Relaxed surfaces of CaZn11 (I41/amd)

Miller indices refer to the conventional cell with roughly a = 10.6 Å, c = 6.8 Å. A slab's termination, or an adsorbate's site, needn't be the most stable one. Unless it was free, the lattice is the bulk crystal's, which may come from another functional.

A (210) slab with CO added as an adsorbate (CCa8OZn88), relaxed in RPBE with the first 49 atoms held:
98
Lattice="6.932 0 0 0 24.2202 0 0 0 24.7081" pbc="T T F"
Zn 3.694 0.58 6.479
Zn 0.641 7.668 6.848
Zn 2.762 19.75 6.952
Zn 5.73 23.293 7.191
Zn 1.19 5.016 7.302
Zn 0.181 10.223 7.276
Zn 4.612 11.166 7.262
Zn 2.226 17.111 7.349
Zn 2.371 2.526 7.384
Zn 3.13 6.917 7.369
Zn 5.142 8.534 7.426
Zn 3.209 22.285 7.405
Zn 5.683 5.943 7.54
Zn 2.145 12.102 7.476
Zn 1.097 14.506 7.532
Zn 4.681 18.01 7.506
Zn 0.288 19.008 7.474
Zn 5.19 20.632 7.508
Zn 1.285 24.177 7.498
Ca 6.066 2.442 7.624
Zn 2.658 9.458 7.579
Ca 4.248 14.56 7.669
Zn 0.713 21.554 7.802
Zn 6.747 16.642 8.322
Zn 3.604 4.64 8.403
Zn 6.472 12.434 8.579
Zn 4.08 0.195 9.123
Zn 1.328 3.806 9.689
Zn 3.954 11.947 9.739
Zn 2.152 15.93 9.746
Zn 5.767 9.837 9.773
Zn 1.314 10.667 9.821
Zn 6.564 23.948 9.77
Zn 1.803 1.195 9.891
Zn 4.514 7.256 9.908
Zn 4.686 21.902 9.902
Zn 5.778 4.709 9.975
Ca 0.984 7.278 9.954
Zn 1.667 13.279 9.975
Zn 6.35 14.669 10.032
Zn 4.638 16.83 9.988
Zn 5.94 19.459 9.955
Zn 2.141 22.73 9.971
Zn 4.004 2.624 10.064
Ca 2.579 19.396 10.118
Zn 3.452 9.633 10.891
Zn 6.533 2.147 11.02
Zn 3.84 14.254 11.088
Zn 6.918 21.854 11.317
Zn 0.37 17.238 11.116
Zn 3.068 5.114 11.17
Zn 0.544 4.656 12.115
Ca 6.047 12.087 12.101
Zn 2.323 2.574 12.224
Zn 5.272 6.094 12.237
Zn 5.62 8.759 12.2
Zn 1.173 14.673 12.213
Zn 2.879 16.839 12.165
Zn 5.13 18.22 12.233
Ca 4.454 24.217 12.246
Zn 1.054 0.029 12.295
Zn 1.232 9.583 12.312
Zn 2.486 12.052 12.251
Zn 3.073 7.524 12.425
Zn 4.784 20.829 12.393
Zn 2.308 21.656 12.432
Zn 4.807 3.497 12.519
Zn 5.613 15.562 12.467
Zn 0.486 19.549 12.475
Zn 0.585 7.048 13.183
Zn 3.008 19.073 13.629
Zn 0.151 2.65 13.791
Zn 3.275 14.886 13.882
Zn 4.108 10.005 14.203
Ca 0.784 16.951 14.542
Ca 2.588 4.868 14.554
Zn 4.718 7.382 14.635
Zn 6.135 22.051 14.577
Zn 2.229 1.353 14.667
Zn 5.922 4.833 14.724
Zn 6.613 9.303 14.728
Zn 1.684 10.925 14.676
Zn 1.201 13.549 14.719
Zn 4.564 17.012 14.68
Zn 5.613 19.41 14.738
Zn 6.599 0.371 14.815
Zn 3.736 12.529 14.756
Zn 1.688 22.976 14.782
Zn 4.671 2.293 14.892
Zn 5.674 14.435 14.9
Zn 1.148 20.345 14.939
Zn 3.657 21.279 14.934
Zn 2.245 8.269 14.952
Zn 6.204 11.812 15.272
Zn 4.116 23.836 15.349
Zn 0.114 6.865 15.757
C 0.111 7.088 17.746
O 0.191 7.089 18.897

A (210) slab with CO added as an adsorbate (CCa8OZn88), relaxed in RPBE with the first 49 atoms held:
98
Lattice="6.932 0 0 0 24.2202 0 0 0 24.7081" pbc="T T F"
Zn 3.694 0.58 6.479
Zn 0.641 7.668 6.848
Zn 2.762 19.75 6.952
Zn 5.73 23.293 7.191
Zn 1.19 5.016 7.302
Zn 0.181 10.223 7.276
Zn 4.612 11.166 7.262
Zn 2.226 17.111 7.349
Zn 2.371 2.526 7.384
Zn 3.13 6.917 7.369
Zn 5.142 8.534 7.426
Zn 3.209 22.285 7.405
Zn 5.683 5.943 7.54
Zn 2.145 12.102 7.476
Zn 1.097 14.506 7.532
Zn 4.681 18.01 7.506
Zn 0.288 19.008 7.474
Zn 5.19 20.632 7.508
Zn 1.285 24.177 7.498
Ca 6.066 2.442 7.624
Zn 2.658 9.458 7.579
Ca 4.248 14.56 7.669
Zn 0.713 21.554 7.802
Zn 6.747 16.642 8.322
Zn 3.604 4.64 8.403
Zn 6.472 12.434 8.579
Zn 4.08 0.195 9.123
Zn 1.328 3.806 9.689
Zn 3.954 11.947 9.739
Zn 2.152 15.93 9.746
Zn 5.767 9.837 9.773
Zn 1.314 10.667 9.821
Zn 6.564 23.948 9.77
Zn 1.803 1.195 9.891
Zn 4.514 7.256 9.908
Zn 4.686 21.902 9.902
Zn 5.778 4.709 9.975
Ca 0.984 7.278 9.954
Zn 1.667 13.279 9.975
Zn 6.35 14.669 10.032
Zn 4.638 16.83 9.988
Zn 5.94 19.459 9.955
Zn 2.141 22.73 9.971
Zn 4.004 2.624 10.064
Ca 2.579 19.396 10.118
Zn 3.452 9.633 10.891
Zn 6.533 2.147 11.02
Zn 3.84 14.254 11.088
Zn 6.918 21.854 11.317
Zn 0.372 17.234 11.12
Zn 3.068 5.122 11.193
Zn 0.544 4.644 12.143
Ca 6.037 12.092 12.09
Zn 2.318 2.567 12.228
Zn 5.614 8.759 12.237
Zn 1.17 14.662 12.215
Zn 2.882 16.819 12.171
Zn 5.127 18.21 12.229
Ca 4.451 24.211 12.247
Zn 1.059 0.017 12.288
Zn 5.281 6.081 12.299
Zn 1.22 9.586 12.305
Zn 2.457 12.039 12.254
Zn 3.103 7.541 12.444
Zn 4.782 20.819 12.393
Zn 2.306 21.644 12.436
Zn 4.795 3.474 12.514
Zn 5.613 15.558 12.461
Zn 0.48 19.543 12.473
Zn 0.62 7.075 13.088
Zn 3.004 19.052 13.625
Zn 0.141 2.619 13.792
Zn 3.279 14.847 13.877
Zn 4.16 9.943 14.325
Ca 0.785 16.926 14.543
Zn 2.218 1.299 14.642
Ca 2.591 4.824 14.628
Zn 6.129 22.018 14.581
Zn 4.749 7.325 14.702
Zn 1.715 10.861 14.701
Zn 3.748 12.482 14.739
Zn 1.211 13.487 14.701
Zn 4.563 16.979 14.675
Zn 5.606 19.379 14.74
Zn 6.596 0.335 14.818
Zn 5.85 4.746 14.784
Zn 6.662 9.213 14.796
Zn 1.679 22.937 14.797
Zn 4.657 2.241 14.88
Zn 5.685 14.385 14.868
Zn 1.143 20.31 14.943
Zn 3.651 21.245 14.942
Zn 2.263 8.204 14.995
Zn 6.223 11.743 15.254
Zn 4.111 23.797 15.347
Zn 0.208 6.708 15.723
C 2.347 4.316 17.183
O 2.229 4.083 18.299
